Relaxed surfaces of V6NiSi (Pm-3)

Miller indices refer to the conventional cell with roughly a = 4.7 Å. A slab's termination, or an adsorbate's site, needn't be the most stable one. Unless it was free, the lattice is the bulk crystal's, which may come from another functional.

A (100) slab (3 Ni, 3 Si and 18 V atoms, net moment 9.2 μB), relaxed in r2SCAN with the first 8 atoms held:
24
Lattice="4.6605 0 0 0 4.6605 0 0 0 27.3675" pbc="T T F"
V 0 2.33 11.94
Ni 0 0 13.097
V 2.33 1.156 13.097
V 2.33 3.504 13.097
V 0 2.33 14.253
V 1.156 0 15.427
V 3.504 0 15.427
Si 2.33 2.33 15.427
V 0 2.33 7.271
Ni 0 0 8.43
V 2.33 1.181 8.504
V 2.33 3.479 8.504
V 0 2.33 9.55
V 1.175 0 10.762
V 3.485 0 10.762
Si 2.33 2.33 10.781
V 0 2.33 16.639
Ni 0 0 17.749
V 2.33 1.161 17.742
V 2.33 3.499 17.742
V 0 2.33 19.13
V 1.141 0 19.933
V 3.519 0 19.933
Si 2.33 2.33 20.103

A (100) slab (6 Ni, 6 Si and 36 V atoms, net moment 7.9 μB), relaxed in r2SCAN with the first 18 atoms held:
48
Lattice="4.6605 0 0 0 9.321 0 0 0 28.5415" pbc="T T F"
V 2.33 0 11.94
V 2.33 4.66 11.94
Ni 0 0 13.097
V 1.156 2.33 13.097
V 3.504 2.33 13.097
Ni 0 4.66 13.097
V 1.156 6.991 13.097
V 3.504 6.991 13.097
V 2.33 0 14.253
V 2.33 4.66 14.253
V 0 1.156 15.427
Si 2.33 2.33 15.427
V 0 3.504 15.427
V 0 5.817 15.427
Si 2.33 6.991 15.427
V 0 8.165 15.427
V 2.33 0 16.601
V 2.33 4.66 16.601
V 2.33 0 7.25
Ni 0 0 8.396
V 1.183 2.276 8.548
V 3.477 2.276 8.548
Ni 0 4.66 8.536
V 1.183 7.045 8.548
V 3.477 7.045 8.548
V 2.33 4.66 9.507
V 2.33 0 9.558
V 0 1.178 10.76
Si 2.33 2.338 10.798
V 0 3.485 10.754
V 0 5.836 10.754
Si 2.33 6.983 10.798
V 0 8.143 10.76
Ni 0 0 17.741
V 1.151 2.33 17.744
V 3.509 2.33 17.744
Ni 0 4.66 17.741
V 1.151 6.991 17.744
V 3.509 6.991 17.744
V 2.33 4.66 18.983
V 2.33 0 19.097
V 0 1.206 19.921
V 0 8.115 19.921
V 0 3.595 20.015
V 0 5.726 20.015
Si 2.33 2.328 20.125
Si 2.33 6.993 20.125
V 2.33 4.66 21.263

A (210) slab (10 Ni, 10 Si and 60 V atoms, net moment 10.2 μB), relaxed in r2SCAN:
80
Lattice="4.6605 0 0 0 20.8424 0 0 0 24.9812" pbc="T T F"
Ni 0 20.633 7.488
V 0 4.27 8.002
V 0 14.754 7.994
Si 2.33 13.521 8.201
V 2.33 0.386 8.285
Si 2.33 3.042 8.267
V 2.33 5.631 8.265
V 2.33 10.8 8.299
V 2.33 16.119 8.28
V 1.186 8.274 8.498
V 3.475 8.274 8.498
V 1.206 18.719 8.519
V 3.454 18.719 8.519
V 0 12.515 8.826
V 0 2.066 8.851
Ni 0 6.26 9.316
Ni 0 16.726 9.336
V 0 0.004 9.908
V 0 10.413 9.85
V 2.33 11.97 10.324
V 2.33 1.524 10.387
V 1.168 4.123 10.405
V 3.492 4.123 10.405
V 2.33 6.749 10.366
V 1.162 14.573 10.399
V 3.498 14.573 10.399
V 2.33 17.172 10.403
Si 2.33 9.376 10.456
Si 2.33 19.8 10.505
V 0 8.35 10.95
V 0 18.786 11.005
Ni 0 2.071 11.433
Ni 0 12.49 11.391
V 0 6.223 11.935
V 0 16.662 11.968
V 2.33 2.618 12.433
V 2.33 13.025 12.395
V 1.154 0.008 12.512
V 3.507 0.008 12.512
Si 2.33 5.211 12.491
V 2.33 7.803 12.548
V 1.154 10.413 12.469
V 3.507 10.413 12.469
Si 2.33 15.632 12.491
V 2.33 18.239 12.586
V 0 4.198 13.046
V 0 14.602 13.013
Ni 0 8.35 13.548
Ni 0 18.773 13.59
V 0 2.072 14.031
V 0 12.478 13.976
Si 2.33 1.045 14.525
Si 2.33 11.463 14.476
V 2.33 3.672 14.615
V 1.168 6.298 14.576
V 3.492 6.298 14.576
V 2.33 8.898 14.594
V 2.33 14.091 14.578
V 1.162 16.69 14.583
V 3.498 16.69 14.583
V 2.33 19.293 14.657
V 0 0.008 15.131
V 0 10.418 15.074
Ni 0 14.538 15.645
Ni 0 4.161 15.665
V 0 8.355 16.13
V 0 18.748 16.155
V 1.186 2.147 16.483
V 3.475 2.147 16.483
V 1.206 12.545 16.462
V 3.454 12.545 16.462
V 2.33 4.79 16.716
Si 2.33 7.379 16.714
V 2.33 10.035 16.696
V 2.33 15.144 16.701
V 2.33 20.463 16.682
Si 2.33 17.742 16.781
V 0 6.151 16.98
V 0 16.509 16.988
Ni 0 10.631 17.493

A (211) slab (6 Ni, 6 Si and 36 V atoms, net moment 13.5 μB), relaxed in r2SCAN:
48
Lattice="6.5909 0 0 0 8.0722 0 0 0 25.0318" pbc="T T F"
V 0.97 2.145 7.428
V 5.674 6.046 7.429
V 4.994 3.247 7.647
Si 3.372 1.265 7.788
V 1.639 7.291 7.763
Ni 3.254 5.323 7.922
V 5.85 0.69 8.295
V 0.751 4.743 8.313
V 2.487 3.369 9.152
V 4.147 7.373 9.198
V 1.649 0.647 9.604
V 4.983 4.652 9.637
Ni 0.003 2.673 9.683
Si 0.003 6.727 9.704
V 4.128 2.016 10.158
V 2.45 6.084 10.155
V 5.746 0.671 11.08
V 0.823 4.699 11.111
V 1.649 2.02 11.528
Si 3.292 4.033 11.563
V 4.942 6.053 11.588
Ni 3.29 8.07 11.554
V 5.767 3.372 12.045
V 0.822 7.404 12.05
V 4.12 2.01 12.987
V 2.473 6.05 12.982
V 4.944 7.4 13.443
Si 0.003 1.349 13.469
V 1.647 3.361 13.504
Ni 0.005 5.383 13.478
V 2.472 0.682 13.921
V 4.14 4.711 13.952
V 5.759 3.366 14.874
V 0.845 7.37 14.877
Ni 3.293 2.709 15.349
Si 3.293 6.727 15.328
V 4.903 0.73 15.395
V 1.646 4.735 15.427
V 5.74 6.081 15.834
V 0.809 2.013 15.879
V 2.544 0.639 16.719
V 4.036 4.691 16.737
Ni 0.042 0.058 17.11
Si 6.515 4.117 17.243
V 1.656 6.163 17.269
V 4.893 2.134 17.385
V 2.325 3.237 17.603
V 4.212 7.407 17.603

A (111) slab (4 Ni, 4 Si and 24 V atoms, net moment 0.3 μB), relaxed in r2SCAN with the first 12 atoms held:
32
Lattice="6.5909 0 0 3.2955 5.7079 0 0 0 24.6554" pbc="T T F"
V 2.465 0.479 10.638
V 4.943 1.895 10.638
V 2.478 3.333 10.638
Ni 0 0 11.316
V 7.409 2.375 11.994
V 4.943 3.813 11.994
V 7.421 5.229 11.994
Si 3.295 1.903 12.661
V 5.773 1.431 13.329
V 9.056 4.285 13.329
V 4.943 5.701 13.329
Ni 6.591 3.805 14.007
Si 0 0 7.405
V 5.526 2.333 8.06
V 8.399 3.619 8.06
V 5.848 5.464 8.06
Ni 3.295 1.903 8.765
V 7.349 1.456 9.287
V 4.177 4.324 9.287
V 8.247 5.636 9.287
Si 6.591 3.805 9.947
V 4.118 0.467 14.709
V 1.641 1.908 14.709
V 4.127 3.332 14.709
Si 0 0 15.306
V 5.848 2.332 16.021
V 8.239 3.898 16.021
V 5.686 5.186 16.021
Ni 3.295 1.903 16.655
V 4.915 0.265 17.21
V 1.067 1.319 17.21
V 3.904 4.124 17.21

A (201) slab (10 Ni, 10 Si and 60 V atoms, net moment 34.6 μB), relaxed in r2SCAN:
80
Lattice="4.6605 0 0 0 20.8424 0 0 0 24.9812" pbc="T T F"
Si 2.33 1.127 7.423
V 2.33 7.16 7.861
V 2.33 17.667 7.88
V 0 0.584 8.196
V 0 10.938 8.184
V 0 5.811 8.323
V 0 16.267 8.322
Ni 0 8.317 8.366
V 1.177 3.091 8.484
V 3.483 3.091 8.484
V 1.202 13.594 8.476
V 3.458 13.594 8.476
Ni 0 18.814 8.453
V 2.33 9.266 8.836
V 2.33 19.824 8.824
Si 2.33 5.179 9.425
Si 2.33 15.658 9.407
V 2.33 11.395 9.818
V 2.33 1.036 9.971
V 0 9.925 10.319
Ni 0 2.073 10.435
V 0 4.698 10.437
V 1.178 7.284 10.393
V 3.482 7.284 10.393
Ni 0 12.486 10.361
V 0 15.146 10.391
V 1.174 17.742 10.401
V 3.486 17.742 10.401
V 0 20.383 10.395
V 2.33 13.564 10.902
V 2.33 3.112 10.985
Si 2.33 9.371 11.405
Si 2.33 19.811 11.473
V 2.33 5.219 12.02
V 2.33 15.653 11.997
V 1.163 11.468 12.43
V 3.497 11.468 12.43
V 0 14.062 12.448
V 0 3.654 12.499
Ni 0 6.253 12.491
V 0 8.851 12.482
Ni 0 16.674 12.491
V 0 19.286 12.533
V 1.163 1.037 12.551
V 3.497 1.037 12.551
V 2.33 7.286 12.961
V 2.33 17.694 12.984
Si 2.33 13.537 13.508
Si 2.33 3.135 13.577
V 2.33 9.393 13.997
V 2.33 19.783 14.079
V 0 7.807 14.545
Ni 0 10.432 14.547
Ni 0 0.02 14.621
V 1.178 5.221 14.588
V 3.482 5.221 14.588
V 0 12.964 14.586
V 1.174 15.606 14.58
V 3.486 15.606 14.58
V 0 18.202 14.59
V 0 2.58 14.662
V 2.33 11.47 15.01
V 2.33 1.11 15.163
Si 2.33 7.327 15.556
Si 2.33 17.69 15.574
V 2.33 3.239 16.145
V 2.33 13.524 16.157
V 1.177 9.414 16.497
V 3.483 9.414 16.497
Ni 0 14.534 16.528
V 1.202 19.754 16.506
V 3.458 19.754 16.506
Ni 0 4.189 16.615
V 0 6.694 16.658
V 0 17.081 16.659
V 0 1.567 16.797
V 0 11.921 16.785
V 2.33 5.346 17.12
V 2.33 15.681 17.101
Si 2.33 11.378 17.558

A (110) slab (4 Ni, 4 Si and 24 V atoms, net moment 11.3 μB), relaxed in r2SCAN with the first 12 atoms held:
32
Lattice="4.6605 0 0 0 6.5909 0 0 0 26.9243" pbc="T T F"
V 2.33 0.818 11.393
V 0 2.465 11.406
V 1.156 4.943 12.223
V 3.504 4.943 12.223
V 0 0.83 13.041
V 2.33 2.478 13.053
Si 2.33 0 13.871
Ni 0 3.295 13.871
V 2.33 4.113 14.689
V 0 5.761 14.701
V 1.156 1.648 15.519
V 3.504 1.648 15.519
Si 2.33 0.04 7.379
Ni 0 3.246 7.499
V 0 5.93 7.988
V 2.33 4.124 8.092
V 1.182 1.625 9.005
V 3.479 1.625 9.005
V 0 4.176 9.697
V 2.33 5.718 9.745
Si 2.33 3.302 10.593
Ni 0 6.588 10.555
V 0 4.111 16.342
V 2.33 5.768 16.362
Si 2.33 3.279 17.138
Ni 0 0.005 17.153
V 2.33 0.864 18.054
V 0 2.434 18.056
V 1.166 4.944 18.682
V 3.494 4.944 18.682
V 2.33 2.64 19.611
V 0 0.684 19.705

A (321) slab (9 Ni, 9 Si and 54 V atoms, net moment 15.6 μB), relaxed in r2SCAN with the first 30 atoms held:
72
Lattice="8.0722 0 0 2.6907 10.0678 0 0 0 25.4706" pbc="T T F"
V 6.059 0.538 10.717
V 10.085 8.083 10.712
Si 4.036 2.157 11.021
Ni 8.072 2.157 11.021
V 4.704 4.68 11.026
V 6.059 9.703 11.017
V 2.013 3.777 11.326
V 8.75 6.299 11.33
V 7.394 4.488 11.958
V 6.059 7.01 11.963
V 2.013 1.084 12.272
V 3.369 6.107 12.262
Si 4.036 8.63 12.267
Ni 8.072 8.63 12.267
V 7.394 0.181 12.571
V 6.059 2.704 12.576
V 4.704 0.892 13.204
V 3.369 3.414 13.208
V 0.678 2.511 13.508
Si 1.345 5.034 13.513
Ni 5.381 5.034 13.513
V 10.085 7.556 13.517
V 7.394 6.653 13.817
V 6.059 9.176 13.822
V 4.704 7.364 14.449
V 3.369 9.887 14.454
Ni 2.691 1.438 14.758
Si 6.727 1.438 14.758
V 7.394 3.961 14.763
V 8.75 8.984 14.753
Si 1.274 2.833 7.35
V 2.157 5.237 7.358
V 0.892 0.275 7.521
Ni 5.342 3.003 7.515
V 7.353 4.597 7.568
V 6.018 7.129 7.786
V 3.256 7.627 8.072
V 4.752 5.281 8.326
V 7.397 1.759 8.54
Si 9.401 9.344 8.51
V 8.766 6.763 8.565
Ni 5.327 9.273 8.656
V 4.547 0.84 8.818
V 3.34 3.458 8.867
V 8.715 4.162 9.445
V 1.998 1.645 9.497
V 6.093 3.222 9.775
Ni 2.67 5.748 9.801
Si 6.732 5.756 9.82
V 7.428 8.254 9.779
V 4.668 7.34 10.072
V 3.329 9.882 10.096
V 4.709 3.05 15.135
V 3.334 5.594 15.071
V 2.055 3.761 15.685
V 8.781 6.304 15.721
Si 6.721 7.906 15.934
V 6.045 5.429 15.961
Ni 2.716 7.96 16.044
V 4.709 0.364 16.1
V 0.648 1.957 16.216
V 4.808 9.568 16.321
V 7.435 0.218 16.884
V 6.175 2.716 16.97
Ni 8.152 4.288 17.098
V 4.637 7.029 17.143
Si 4.141 4.425 17.241
V 3.203 2 17.283
V 8.784 8.262 17.34
V 2.042 5.786 17.604
V 7.149 6.422 17.982
V 6.452 9.127 18.127

A (312) slab (9 Ni, 9 Si and 54 V atoms, net moment 20.5 μB), relaxed in r2SCAN:
72
Lattice="8.0722 0 0 -2.6907 10.0678 0 0 0 25.1616" pbc="T T F"
V 4.517 8.622 7.411
V 0.903 1.044 7.623
V 3.404 4.844 7.711
Si -1.407 7.157 7.67
V 2.013 9.863 7.666
V 0.536 5.517 7.788
Ni 2.573 7.216 7.792
V -0.657 3.025 7.991
V 4.626 2.442 8.455
V 6.07 4.842 8.63
Si 6.745 0.717 8.833
V 0.66 8.273 8.824
Ni 2.752 0.704 8.909
V 2.046 3.309 8.865
V -2.054 9.127 9.129
V 4.696 6.622 9.219
V 1.978 5.864 9.774
V 3.373 8.479 9.797
V 0.653 1.815 10.046
Ni -0.011 4.313 10.083
Si 4.042 4.314 10.131
V -0.653 6.848 10.105
V 4.729 0.174 10.41
V 6.045 2.677 10.376
V 3.379 1.991 11.007
V -0.679 9.537 11.014
V 7.394 0.357 11.346
V 6.066 5.413 11.337
Si 1.344 7.903 11.334
Ni 5.386 7.915 11.337
V 2.016 3.77 11.655
V 3.364 6.288 11.683
V -0.677 3.066 12.252
V 0.667 5.558 12.265
Si 1.345 1.438 12.581
Ni 5.381 1.438 12.581
V 4.712 3.948 12.608
V 3.36 8.997 12.554
V -0.667 7.387 12.896
V 0.677 9.878 12.91
V 4.709 6.656 13.479
V -2.016 9.174 13.506
V 3.369 2.519 13.815
Si -1.344 5.041 13.828
Ni 2.686 5.029 13.824
V 2.006 7.532 13.825
V 0.679 3.408 14.147
V 7.384 0.886 14.155
V 4.718 0.2 14.786
V 6.034 2.703 14.752
Si 4.03 8.63 15.03
V 2.037 1.061 15.116
V 0.653 6.096 15.057
Ni 0.011 8.632 15.078
V 4.699 4.465 15.365
V 6.094 7.08 15.388
V 3.376 6.323 15.943
V 2.054 3.818 16.033
Ni -0.062 2.173 16.253
Si 4.018 2.159 16.329
V -0.66 4.672 16.337
V -2.046 9.636 16.297
V 2.002 8.102 16.532
V 6.137 0.434 16.707
V 0.657 9.919 17.171
Ni 5.499 5.728 17.37
V -0.536 7.428 17.374
V 1.787 1.832 17.538
V 6.059 3.082 17.495
Si 1.407 5.788 17.491
V 4.669 8.1 17.451
V 3.555 4.323 17.751

A (221) slab (7 Ni, 7 Si and 42 V atoms, net moment 12 μB), relaxed in r2SCAN with the first 20 atoms held:
56
Lattice="6.5909 0 0 3.2955 9.8864 0 0 0 25.055" pbc="T T F"
V 8.239 9.329 10.778
V 7.421 3.019 11.176
Si 6.591 5.492 11.17
V 5.761 7.966 11.164
V 4.943 1.656 11.561
V 2.478 5.22 11.94
Ni 3.295 7.689 11.946
V 0.818 0.273 11.952
V 4.943 3.836 12.332
Si 3.295 0 12.723
V 2.465 2.474 12.717
V 7.421 7.413 12.729
V 4.943 6.05 13.115
Ni 6.591 2.197 13.5
V 7.409 4.666 13.506
V 9.069 9.614 13.494
V 4.943 8.23 13.885
V 4.126 1.92 14.283
Si 3.295 4.394 14.277
V 2.465 6.868 14.271
V 6.027 1.989 7.368
V 7.6 6.805 7.357
Ni 6.601 4.456 7.503
V 1.633 0.257 7.919
V 3.978 4.237 8.003
Si 3.371 6.714 8.1
V 8.951 9.17 8.115
V 1.648 2.66 8.551
V 4.196 1.384 8.861
V 5.809 6.393 8.866
Ni 6.611 8.749 8.854
V 1.659 4.968 9.244
V 5.733 3.536 9.565
Si 6.585 1.103 9.674
V 4.07 8.541 9.669
V 8.243 7.111 10.023
V 2.462 0.836 10.334
Ni 3.311 3.301 10.377
V 4.128 5.756 10.368
V 1.637 0.536 14.654
Ni 6.592 6.572 15.036
V 7.401 9.003 15.049
V 5.702 4.13 15.114
V 1.607 2.781 15.393
V 5.825 1.356 15.842
V 4.162 6.265 15.815
Si 3.314 8.795 15.813
V 8.188 4.961 16.155
Ni 3.273 1.045 16.466
V 4.007 3.422 16.605
V 5.75 8.335 16.729
V 8.323 7.165 16.934
V 1.039 0.899 17.255
Si 6.579 3.242 17.331
V 5.954 5.698 17.361
V 8.108 9.591 17.502
